Relaxed structures: Zr6MnSi2

One point defect at a time was put into Zr6MnSi2: Si vacancy; Mn interstitial. The perfect cell has 27 atoms. Its lattice was held, and the atoms relaxed.

Zr6MnSi2 (P31m), relaxed in r2SCAN:
{"group": "P31m", "cell": {"a": 7.474, "c": 3.591}, "sites": [["Mn", "1a", 0, 0, 0.9996], ["Si", "2b", "1/3", "2/3", 0.5002], ["Zr", "3c", 0, 0.249, 0.5], ["Zr", "3c", 0, 0.5876, 0]]}

Zr6MnSi2 (P31m), relaxed in PBEsol:
{"group": "P31m", "cell": {"a": 7.455, "c": 3.487}, "sites": [["Mn", "1a", 0, 0, 0.9998], ["Si", "2b", "1/3", "2/3", 0.4999], ["Zr", "3c", 0, 0.2508, 0.4999], ["Zr", "3c", 0, 0.5881, 0.0002]]}

Zr6MnSi2 (P31m), relaxed in r2SCAN+rVV10:
{"group": "P31m", "cell": {"a": 7.492, "c": 3.541}, "sites": [["Mn", "1a", 0, 0, 0.9998], ["Si", "2b", "1/3", "2/3", 0.5001], ["Zr", "3c", 0, 0.2497, 0.5001], ["Zr", "3c", 0, 0.5885, 0.9999]]}

A neutral Si vacancy in Zr6MnSi2 (P31m), 27-atom cell, relaxed in r2SCAN:
{"group": "R3", "cell": {"a": 12.945, "c": 10.772}, "sites": [["Mn", "9b", 0.0005, 0.3436, 0.9999], ["Si", "3a", 0, 0, 0.1669], ["Si", "3a", 0, 0, 0.8332], ["Si", "9b", 0.0023, 0.6668, 0.1663], ["Zr", "9b", 0.059, 0.8586, 0.6769], ["Zr", "9b", 0.0592, 0.8596, 0.9993], ["Zr", "9b", 0.0637, 0.8582, 0.3237], ["Zr", "9b", 0.1632, 0.4172, 0.8325], ["Zr", "9b", 0.1643, 0.4154, 0.5045], ["Zr", "9b", 0.1742, 0.4269, 0.1636]]}

A neutral Si vacancy in Zr6MnSi2 (P31m), 27-atom cell, relaxed in PBEsol:
{"group": "R3", "cell": {"a": 12.913, "c": 10.46}, "sites": [["Mn", "9b", 0.0002, 0.338, 0.6667], ["Si", "3a", 0, 0, 0.4989], ["Si", "3a", 0, 0, 0.8346], ["Si", "9b", 0.0021, 0.667, 0.8331], ["Zr", "9b", 0.0595, 0.861, 0.6667], ["Zr", "9b", 0.0606, 0.8595, 0.3406], ["Zr", "9b", 0.0629, 0.8591, 0.9926], ["Zr", "9b", 0.1656, 0.4181, 0.5006], ["Zr", "9b", 0.1666, 0.4167, 0.1673], ["Zr", "9b", 0.1729, 0.4246, 0.8323]]}

A neutral Si vacancy in Zr6MnSi2 (P31m), 27-atom cell, relaxed in r2SCAN+rVV10:
{"group": "R3", "cell": {"a": 12.976, "c": 10.623}, "sites": [["Mn", "9b", 0.0006, 0.3414, 0], ["Si", "3a", 0, 0, 0.1678], ["Si", "3a", 0, 0, 0.8322], ["Si", "9b", 0.0021, 0.6669, 0.1664], ["Zr", "9b", 0.0596, 0.8602, 0.9995], ["Zr", "9b", 0.06, 0.8591, 0.6755], ["Zr", "9b", 0.0636, 0.8587, 0.325], ["Zr", "9b", 0.1643, 0.4176, 0.8331], ["Zr", "9b", 0.1652, 0.4161, 0.5029], ["Zr", "9b", 0.1737, 0.4259, 0.1644]]}

A neutral Mn interstitial in Zr6MnSi2 (P31m), 27-atom cell, relaxed in r2SCAN:
{"group": "R3", "cell": {"a": 12.945, "c": 10.772}, "sites": [["Mn", "3a", 0, 0, 0.077], ["Mn", "9b", 0.0257, 0.3423, 0.3294], ["Si", "3a", 0, 0, 0.2891], ["Si", "3a", 0, 0, 0.5183], ["Si", "3a", 0, 0, 0.8465], ["Si", "9b", 0.0003, 0.6644, 0.1627], ["Zr", "9b", 0.0565, 0.862, 0.6733], ["Zr", "9b", 0.0644, 0.8495, 0.9907], ["Zr", "9b", 0.0768, 0.8454, 0.3281], ["Zr", "9b", 0.1612, 0.421, 0.5173], ["Zr", "9b", 0.1732, 0.4313, 0.8323], ["Zr", "9b", 0.1732, 0.4279, 0.1447]]}

A neutral Mn interstitial in Zr6MnSi2 (P31m), 27-atom cell, relaxed in PBEsol:
{"group": "R3", "cell": {"a": 12.913, "c": 10.46}, "sites": [["Mn", "3a", 0, 0, 0.7328], ["Mn", "9b", 0.0008, 0.3401, 0.6649], ["Si", "3a", 0, 0, 0.1806], ["Si", "3a", 0, 0, 0.5015], ["Si", "3a", 0, 0, 0.945], ["Si", "9b", 0.0005, 0.668, 0.8318], ["Zr", "9b", 0.0595, 0.8607, 0.3346], ["Zr", "9b", 0.0684, 0.8536, 0.656], ["Zr", "9b", 0.0722, 0.8501, 0.0054], ["Zr", "9b", 0.1658, 0.4215, 0.1735], ["Zr", "9b", 0.17, 0.4225, 0.8271], ["Zr", "9b", 0.1772, 0.4317, 0.4978]]}

A neutral Mn interstitial in Zr6MnSi2 (P31m), 27-atom cell, relaxed in r2SCAN+rVV10:
{"group": "R3", "cell": {"a": 12.976, "c": 10.623}, "sites": [["Mn", "3a", 0, 0, 0.0746], ["Mn", "9b", 0.0194, 0.3385, 0.3298], ["Si", "3a", 0, 0, 0.2874], ["Si", "3a", 0, 0, 0.5185], ["Si", "3a", 0, 0, 0.8431], ["Si", "9b", 0.0005, 0.6656, 0.1634], ["Zr", "9b", 0.0582, 0.8615, 0.6717], ["Zr", "9b", 0.0658, 0.8508, 0.9898], ["Zr", "9b", 0.0758, 0.8472, 0.3308], ["Zr", "9b", 0.1629, 0.4216, 0.5142], ["Zr", "9b", 0.173, 0.4266, 0.1495], ["Zr", "9b", 0.1743, 0.4314, 0.8319]]}
